Relaxed surfaces of SmRh2Ge2 (P4/nmm)

Miller indices refer to the conventional cell with roughly a = 4.2 Å, c = 10.1 Å. A slab's termination, or an adsorbate's site, needn't be the most stable one. Unless it was free, the lattice is the bulk crystal's, which may come from another functional.

A (112) slab (16 Ge, 16 Rh and 8 Sm atoms), relaxed in r2SCAN:
40
Lattice="5.9876 0 0 0 11.6187 0 0 0 24.4207" pbc="T T F"
Ge 0 10.492 7.911
Ge 1.765 2.72 7.951
Ge 4.222 2.72 7.951
Rh 0 4.31 8.244
Sm 2.994 11.423 8.445
Sm 2.994 5.816 8.48
Rh 1.431 8.662 8.603
Rh 4.557 8.662 8.603
Rh 0 1.171 8.705
Ge 0 6.681 8.876
Rh 2.994 3.124 10.188
Ge 2.994 8.947 10.404
Ge 1.465 1.266 10.746
Ge 4.522 1.266 10.746
Rh 1.484 6.957 10.912
Rh 4.503 6.957 10.912
Sm 0 4.118 10.956
Sm 0 9.982 10.998
Ge 2.994 5.125 11.579
Rh 2.994 11.113 11.65
Rh 0 1.324 12.771
Ge 0 7.313 12.841
Sm 2.994 2.455 13.423
Rh 1.51 5.481 13.509
Rh 4.478 5.481 13.509
Sm 2.994 8.32 13.465
Ge 1.529 11.172 13.674
Ge 4.459 11.172 13.674
Ge 0 3.49 14.017
Rh 0 9.314 14.233
Ge 2.994 5.757 15.545
Rh 2.994 11.266 15.715
Rh 1.563 3.775 15.818
Rh 4.424 3.775 15.818
Sm 0 6.622 15.941
Sm 0 1.015 15.975
Rh 2.994 8.128 16.177
Ge 2.994 1.946 16.51
Ge 1.228 9.717 16.47
Ge 4.759 9.717 16.47

A (100) slab (12 Ge, 12 Rh and 6 Sm atoms), relaxed in r2SCAN:
30
Lattice="4.2339 0 0 0 9.957 0 0 0 26.0446" pbc="T T F"
Ge 3.175 4.885 7.504
Rh 1.058 3.579 7.559
Ge 1.058 1.138 7.766
Sm 1.058 7.573 8.021
Rh 3.175 0.026 8.069
Ge 1.058 4.872 9.649
Rh 3.175 6.197 9.657
Sm 3.175 2.528 9.802
Ge 3.175 8.618 10.04
Rh 1.058 9.909 9.984
Rh 1.058 3.8 11.882
Ge 3.175 5.04 11.899
Rh 3.175 0.041 12.021
Ge 1.058 1.36 12.006
Sm 1.058 7.312 12.019
Sm 3.175 2.646 14.025
Ge 3.175 8.597 14.038
Rh 1.058 9.916 14.024
Ge 1.058 4.917 14.146
Rh 3.175 6.157 14.163
Ge 1.058 1.34 16.005
Rh 3.175 0.048 16.061
Sm 1.058 7.429 16.242
Rh 1.058 3.76 16.387
Ge 3.175 5.085 16.396
Sm 3.175 2.384 18.024
Rh 1.058 9.931 17.975
Ge 3.175 8.82 18.279
Ge 1.058 5.073 18.541
Rh 3.175 6.379 18.486

A (103) slab (16 Ge, 16 Rh and 8 Sm atoms), relaxed in r2SCAN:
40
Lattice="4.2339 0 0 0 16.1392 0 0 0 24.6023" pbc="T T F"
Ge 3.175 6.394 7.325
Rh 3.175 4.131 8.086
Rh 1.058 13.642 8.147
Ge 1.058 11.237 8.15
Rh 1.058 6.318 8.462
Sm 1.058 0.734 8.634
Sm 3.175 9.009 8.626
Ge 3.175 14.559 8.687
Ge 1.058 3.981 9.1
Rh 3.175 11.962 9.143
Ge 3.175 2.452 10.058
Ge 1.058 7.761 10.545
Rh 1.058 10.282 10.454
Rh 3.175 0.042 10.569
Sm 3.175 5.485 10.945
Sm 1.058 13.591 10.995
Rh 1.058 2.946 11.29
Ge 3.175 11.104 11.448
Rh 3.175 8.599 11.652
Ge 1.058 0.541 11.805
Ge 3.175 15.077 12.797
Rh 1.058 7.02 12.95
Ge 1.058 4.514 13.154
Rh 3.175 12.672 13.312
Sm 3.175 2.027 13.607
Sm 1.058 10.133 13.657
Rh 1.058 15.576 14.033
Rh 3.175 5.336 14.149
Ge 3.175 7.857 14.057
Ge 1.058 13.166 14.545
Rh 1.058 3.656 15.459
Ge 3.175 11.637 15.502
Ge 1.058 1.059 15.915
Sm 1.058 6.609 15.977
Sm 3.175 14.884 15.968
Rh 3.175 9.3 16.14
Rh 3.175 1.976 16.456
Ge 3.175 4.381 16.452
Rh 1.058 11.487 16.517
Ge 1.058 9.224 17.277

A (001) slab (8 Ge, 8 Rh and 4 Sm atoms), relaxed in r2SCAN with the first 10 atoms held:
20
Lattice="4.2339 0 0 0 4.2339 0 0 0 34.1146" pbc="T T F"
Sm 1.058 1.058 12.583
Ge 3.175 3.175 13.842
Rh 3.175 1.058 15.135
Rh 1.058 3.175 15.135
Ge 1.058 1.058 16.428
Sm 3.175 3.175 17.687
Rh 1.058 1.058 18.85
Ge 3.175 1.058 20.114
Ge 1.058 3.175 20.114
Rh 3.175 3.175 21.377
Sm 3.175 3.175 7.961
Rh 1.058 1.058 8.826
Ge 3.175 1.058 10.149
Ge 1.058 3.175 10.149
Rh 3.175 3.175 11.396
Sm 1.058 1.058 22.585
Ge 3.175 3.175 23.828
Rh 3.175 1.058 25.079
Rh 1.058 3.175 25.079
Ge 1.058 1.058 26.272
